Relaxed structures: I4/m Ba2CaWO6(112) on F-43m BAs(110)

1 cell of Ba2CaWO6(112) on 3 of BAs(110), with [11-1] along [1-1-2]; the film is strained by −1.2% and −1.2% in the plane and +1.0% along its normal. The learned potential PET-MAD placed the film on the substrate, for up to three pairs of terminations. DFT then relaxed up to 6 Å on each side of the interface, with the rest of the substrate held and the rest of the film rigid, and the same atoms of each slab alone.

The interface (42 As, 42 B, 14 Ba, 7 Ca, 42 O and 7 W atoms), relaxed in r2SCAN+rVV10:
154
Lattice="3.3803 4.7805 0 -6.7606 4.7805 0 0 0 57.6" pbc="T T F"
As -0.003 1.116 6.898
As -3.384 5.897 6.898
As -0.003 5.897 6.898
B -1.693 2.119 7.425
B -5.073 6.899 7.425
B -1.693 6.899 7.425
As -5.071 3.611 8.74
As -1.69 3.611 8.74
As 1.69 3.611 8.74
B -3.381 4.776 8.724
B -0.001 4.776 8.724
B -3.381 9.556 8.724
As 0.003 1.188 10.426
B -1.688 2.383 10.443
As -3.378 5.969 10.426
As 0.003 5.969 10.426
B -5.068 7.164 10.443
B -1.688 7.164 10.443
B 0 0 12.118
As -5.07 3.585 12.118
As -1.69 3.585 12.118
As 1.69 3.585 12.118
B -3.38 4.78 12.118
B 0 4.78 12.118
As 0 1.195 13.808
B -1.69 2.39 13.808
B 1.69 2.39 13.808
As -3.38 5.976 13.808
As 0 5.976 13.808
B -1.69 7.171 13.808
B 0 0 15.498
As -5.07 3.585 15.498
As -1.69 3.585 15.498
As 1.69 3.585 15.498
B -3.38 4.78 15.498
B 0 4.78 15.498
As 0 1.195 17.188
B -1.69 2.39 17.188
B 1.69 2.39 17.188
As -3.38 5.976 17.188
As 0 5.976 17.188
B -1.69 7.171 17.188
B 0 0 18.878
As -5.07 3.585 18.878
As -1.69 3.585 18.878
As 1.69 3.585 18.878
B -3.38 4.78 18.878
B 0 4.78 18.878
As 0 1.195 20.569
B -1.69 2.39 20.569
B 1.69 2.39 20.569
As -3.38 5.976 20.569
As 0 5.976 20.569
B -1.69 7.171 20.569
B 0 0 22.259
As -5.07 3.585 22.259
As -1.69 3.585 22.259
As 1.69 3.585 22.259
B -3.38 4.78 22.259
B 0 4.78 22.259
As 0 1.195 23.949
B -1.69 2.39 23.949
B 1.69 2.39 23.949
As -3.38 5.976 23.949
As 0 5.976 23.949
B -1.69 7.171 23.949
As 1.691 3.593 25.602
B -3.386 4.765 25.636
B 3.374 4.775 25.621
As -1.696 8.359 25.623
As -1.687 3.6 25.67
B 0.015 4.793 25.658
B -5.046 7.149 27.227
As 0.001 1.268 27.315
As -3.395 5.933 27.323
B -1.712 7.115 27.256
B -1.694 2.46 27.422
As 0.008 6.005 27.357
B -3.343 9.296 28.568
As 1.725 3.561 28.879
As -1.721 8.199 28.987
B 0.133 4.871 29.099
As -1.664 3.61 29.235
B -3.566 4.866 29.155
O -3.868 5.636 30.278
O 0.435 5.625 30.313
O -0.386 1.004 31.442
W -2.002 1.936 31.625
Ca -5.283 4.433 31.568
Ba -1.894 5.622 31.726
Ba 1.423 3.072 31.81
O -3.51 3.029 31.946
O -1.053 3.146 32.777
O 0.829 5.595 33.053
O -2.956 7.905 33.244
O -4.546 5.684 33.335
O -2.1 5.642 34.54
Ba -3.659 3.191 34.642
Ca -0.27 4.359 34.621
W -3.645 6.761 34.644
Ba -0.251 0.757 34.67
O 1.576 3.112 34.795
O -4.385 5.644 36.011
O -2.762 7.811 35.979
O -1.203 3.087 36.251
O 0.551 5.7 36.282
O -0.424 0.831 37.523
W -1.951 1.975 37.627
Ba 1.424 3.173 37.626
Ca -5.331 4.365 37.627
Ba -1.948 5.558 37.632
O -3.476 3.118 37.726
O -1.072 3.03 38.972
O 0.685 5.643 39.004
O -2.894 7.867 39.243
O -4.519 5.699 39.275
O -2.114 5.61 40.516
Ba -0.259 0.777 40.624
Ba -3.647 3.172 40.618
Ca -0.261 4.364 40.62
W -3.642 6.755 40.62
O 1.593 3.117 40.719
O -4.386 5.642 41.997
O -2.763 7.81 41.965
O -1.204 3.085 42.236
O 0.55 5.698 42.268
O -0.425 0.829 43.509
W -1.953 1.973 43.612
Ba 1.422 3.171 43.611
Ca -5.332 4.364 43.613
Ba -1.95 5.556 43.617
O -3.478 3.116 43.712
O -1.074 3.028 44.958
O 0.684 5.641 44.99
O -2.895 7.865 45.229
O -4.521 5.697 45.261
Ba -0.185 0.716 46.52
Ba -3.757 3.248 46.513
O -2.123 5.61 46.522
Ca -0.245 4.4 46.63
O 1.566 3.096 46.697
W -3.652 6.758 46.654
O -1.386 2.85 47.842
O -2.763 7.886 47.873
O -4.396 5.646 48.035
O 0.405 5.367 48.698
W -1.918 2.052 49.361
O -0.521 0.779 49.503
O -3.561 2.941 49.599
Ba 1.426 3.064 49.655
Ba -2.072 5.537 49.693
Ca -5.497 4.146 49.794
O -1.16 3.057 50.656
O -3.255 7.337 50.729

The strained slab of I4/m Ba2CaWO6(112) alone (14 Ba, 7 Ca, 42 O and 7 W atoms), relaxed in r2SCAN+rVV10:
70
Lattice="3.3803 4.7805 0 -6.7606 4.7805 0 0 0 33.6" pbc="T T F"
O -4.035 6.225 6.719
O 0.636 5.748 6.762
Ca -5.174 4.637 7.61
Ba 1.542 3.251 7.73
O -0.348 1.054 7.846
Ba -1.953 5.721 7.778
O -3.395 3.228 7.952
W -1.991 1.956 8.068
O -0.924 3.428 8.715
O -2.903 7.912 9.387
O -4.539 5.669 9.554
O 0.858 5.935 9.585
O -2.098 5.68 10.718
Ca -0.288 4.378 10.79
W -3.644 6.799 10.764
Ba -0.157 0.746 10.907
O 1.589 3.17 10.899
Ba -3.736 3.283 10.894
O -4.396 5.692 12.191
O -2.774 7.859 12.159
O -1.215 3.135 12.43
O 0.54 5.748 12.462
O -0.436 0.879 13.703
W -1.963 2.023 13.807
Ba 1.412 3.221 13.805
Ca -5.343 4.413 13.807
Ba -1.96 5.606 13.811
O -3.488 3.166 13.906
O -1.084 3.078 15.152
O 0.674 5.691 15.184
O -2.905 7.915 15.423
O -4.531 5.747 15.455
O -2.126 5.659 16.696
Ba -0.271 0.825 16.804
Ba -3.659 3.22 16.798
Ca -0.273 4.413 16.8
W -3.654 6.803 16.799
O 1.582 3.165 16.898
O -2.775 7.858 18.145
O -4.398 5.69 18.177
O -1.216 3.133 18.416
O 0.539 5.746 18.448
O -0.437 0.877 19.689
W -1.964 2.021 19.792
Ba 1.411 3.219 19.791
Ca -5.344 4.412 19.793
Ba -1.961 5.604 19.797
O -3.489 3.164 19.891
O -1.085 3.076 21.137
O 0.672 5.689 21.17
O -4.532 5.745 21.441
O -2.907 7.913 21.409
Ba -0.197 0.764 22.7
Ba -3.768 3.296 22.692
O -2.135 5.658 22.702
Ca -0.257 4.448 22.81
W -3.664 6.806 22.834
O 1.554 3.144 22.877
O -1.397 2.898 24.022
O -2.774 7.934 24.053
O -4.408 5.694 24.215
O 0.393 5.415 24.878
W -1.929 2.1 25.541
O -0.533 0.827 25.683
O -3.573 2.989 25.779
Ba 1.414 3.112 25.835
Ba -2.083 5.585 25.873
Ca -5.509 4.194 25.974
O -1.172 3.105 26.836
O -3.267 7.385 26.909

The interface (42 As, 42 B, 14 Ba, 7 Ca, 42 O and 7 W atoms), relaxed in r2SCAN+rVV10:
154
Lattice="3.3803 4.7805 0 -6.7606 4.7805 0 0 0 57.6" pbc="T T F"
As -0.003 1.116 6.803
As -3.384 5.897 6.803
As -0.003 5.897 6.803
B -1.693 2.119 7.33
B -5.073 6.899 7.33
B -1.693 6.899 7.33
As -5.071 3.611 8.644
As -1.69 3.611 8.644
As 1.69 3.611 8.644
B -3.381 4.776 8.629
B -0.001 4.776 8.629
B -3.381 9.556 8.629
As 0.003 1.188 10.33
B -1.688 2.383 10.347
As -3.378 5.969 10.33
As 0.003 5.969 10.33
B -5.068 7.164 10.347
B -1.688 7.164 10.347
B 0 0 12.022
As -5.07 3.585 12.022
As -1.69 3.585 12.022
As 1.69 3.585 12.022
B -3.38 4.78 12.022
B 0 4.78 12.022
As 0 1.195 13.713
B -1.69 2.39 13.713
B 1.69 2.39 13.713
As -3.38 5.976 13.713
As 0 5.976 13.713
B -1.69 7.171 13.713
B 0 0 15.403
As -5.07 3.585 15.403
As -1.69 3.585 15.403
As 1.69 3.585 15.403
B -3.38 4.78 15.403
B 0 4.78 15.403
As 0 1.195 17.093
B -1.69 2.39 17.093
B 1.69 2.39 17.093
As -3.38 5.976 17.093
As 0 5.976 17.093
B -1.69 7.171 17.093
B 0 0 18.783
As -5.07 3.585 18.783
As -1.69 3.585 18.783
As 1.69 3.585 18.783
B -3.38 4.78 18.783
B 0 4.78 18.783
As 0 1.195 20.473
B -1.69 2.39 20.473
B 1.69 2.39 20.473
As -3.38 5.976 20.473
As 0 5.976 20.473
B -1.69 7.171 20.473
B 0 0 22.163
As -5.07 3.585 22.163
As -1.69 3.585 22.163
As 1.69 3.585 22.163
B -3.38 4.78 22.163
B 0 4.78 22.163
As 0 1.195 23.853
B -1.69 2.39 23.853
B 1.69 2.39 23.853
As -3.38 5.976 23.853
As 0 5.976 23.853
B -1.69 7.171 23.853
As -1.707 3.576 25.532
B -0.022 4.759 25.511
B 3.366 4.777 25.542
As -1.708 8.376 25.543
As 1.674 3.579 25.557
B -3.395 4.788 25.567
B -1.697 2.338 27.162
B 1.632 2.367 27.233
As -0.036 5.996 27.195
B -1.725 7.162 27.239
As -0.03 1.152 27.262
As -3.397 5.992 27.287
B -0.061 4.519 28.519
As -5.151 3.729 28.785
As -1.693 3.416 28.916
As 1.609 3.594 29.021
B -3.344 4.73 28.962
B 3.281 4.804 28.988
O -3.332 5.189 30.328
O -1.476 7.717 30.448
Ca -0.569 1.683 31.351
Ba -0.682 5.349 31.674
Ba -3.883 7.607 31.823
O -2.505 2.909 31.907
W -4.002 4.09 31.857
O -5.503 5.222 31.972
O -3.061 5.235 33.003
O -1.445 7.763 33.122
O 0.28 2.995 33.182
O 1.889 5.138 33.204
Ba -2.276 2.835 34.637
W 1.036 4.079 34.575
O -0.47 5.224 34.561
Ba -5.787 5.309 34.671
Ca -2.32 6.461 34.712
O -4.19 7.707 34.692
O 0.189 3.011 35.96
O 1.811 5.179 35.993
O -1.371 7.736 36.232
O -3.125 5.123 36.263
O -5.53 5.211 37.505
Ca -0.623 1.677 37.608
W -4.002 4.067 37.608
Ba -0.625 5.265 37.613
Ba -3.997 7.65 37.607
O -2.477 2.924 37.707
O -3.259 5.179 38.986
O -1.501 7.793 38.953
O 0.32 2.956 39.224
O 1.946 5.124 39.256
O -0.459 5.212 40.497
Ba -2.306 2.87 40.6
W 1.069 4.068 40.601
Ba -5.695 5.266 40.606
Ca -2.312 6.458 40.601
O -4.167 7.706 40.7
O 0.19 3.013 41.946
O 1.812 5.18 41.978
O -3.124 5.125 42.249
O -1.369 7.737 42.217
O -5.529 5.213 43.49
Ca -0.621 1.679 43.594
W -4.001 4.069 43.594
Ba -0.624 5.266 43.598
Ba -3.996 7.651 43.592
O -2.476 2.926 43.693
O -1.5 7.794 44.939
O -3.257 5.181 44.971
O 0.321 2.958 45.21
O 1.947 5.126 45.242
O -0.447 5.21 46.494
Ca -2.306 6.459 46.539
Ba -2.368 2.922 46.632
W 1.078 4.065 46.568
Ba -5.617 5.216 46.629
O -4.165 7.706 46.665
O 0.22 3.025 47.977
O 1.807 5.137 48.023
O -3.166 5.138 48.143
O -1.381 7.749 48.135
Ca -0.622 1.679 49.445
Ba -0.838 5.43 49.429
Ba -3.773 7.489 49.415
O -5.554 5.223 49.475
O -2.437 2.921 49.571
W -3.993 4.069 49.719
O -3.159 5.26 50.786
O -1.5 7.692 50.78

The strained slab of I4/m Ba2CaWO6(112) alone (14 Ba, 7 Ca, 42 O and 7 W atoms), relaxed in r2SCAN+rVV10:
70
Lattice="3.3803 4.7805 0 -6.7606 4.7805 0 0 0 33.6" pbc="T T F"
O -3.35 5.25 6.617
O -1.679 7.691 6.611
W -4.229 4.095 7.681
O -2.663 2.946 7.933
O -5.788 5.242 7.852
Ca -0.84 1.705 7.955
Ba -1.053 5.44 7.992
Ba -4.02 7.527 7.992
O -3.452 5.201 9.271
O -1.669 7.801 9.264
O 0.107 3.02 9.383
O 1.698 5.142 9.423
O -0.676 5.237 10.737
Ba -2.602 2.951 10.766
W 0.843 4.099 10.839
Ba -5.848 5.242 10.771
Ca -2.532 6.486 10.861
O -4.392 7.737 10.902
O -0.024 3.039 12.157
O 1.598 5.206 12.19
O -1.584 7.763 12.429
O -3.338 5.151 12.461
O -5.743 5.239 13.702
Ca -0.836 1.704 13.805
W -4.215 4.095 13.805
Ba -0.838 5.292 13.81
Ba -4.21 7.677 13.804
O -2.69 2.952 13.904
O -3.472 5.207 15.183
O -1.714 7.82 15.15
O 0.107 2.983 15.422
O 1.733 5.151 15.454
O -0.672 5.24 16.695
Ba -2.519 2.897 16.797
W 0.856 4.096 16.798
Ba -5.908 5.293 16.803
Ca -2.525 6.486 16.798
O -4.38 7.733 16.897
O -0.023 3.041 18.143
O 1.599 5.208 18.176
O -3.337 5.152 18.446
O -1.583 7.765 18.415
O -5.742 5.24 19.688
Ca -0.835 1.706 19.791
W -4.214 4.096 19.791
Ba -0.837 5.294 19.796
Ba -4.209 7.679 19.79
O -2.689 2.954 19.89
O -1.713 7.822 21.136
O -3.471 5.209 21.169
O 0.108 2.985 21.407
O 1.734 5.153 21.439
O -0.66 5.237 22.692
Ca -2.519 6.487 22.736
Ba -2.581 2.949 22.829
W 0.865 4.093 22.766
Ba -5.83 5.243 22.826
O -4.378 7.734 22.862
O 0.007 3.052 24.174
O 1.594 5.165 24.22
O -3.379 5.166 24.34
O -1.594 7.776 24.332
Ca -0.835 1.706 25.642
Ba -1.051 5.457 25.626
Ba -3.986 7.517 25.613
O -5.767 5.25 25.673
O -2.65 2.949 25.768
W -4.206 4.097 25.916
O -3.372 5.288 26.984
O -1.713 7.719 26.978
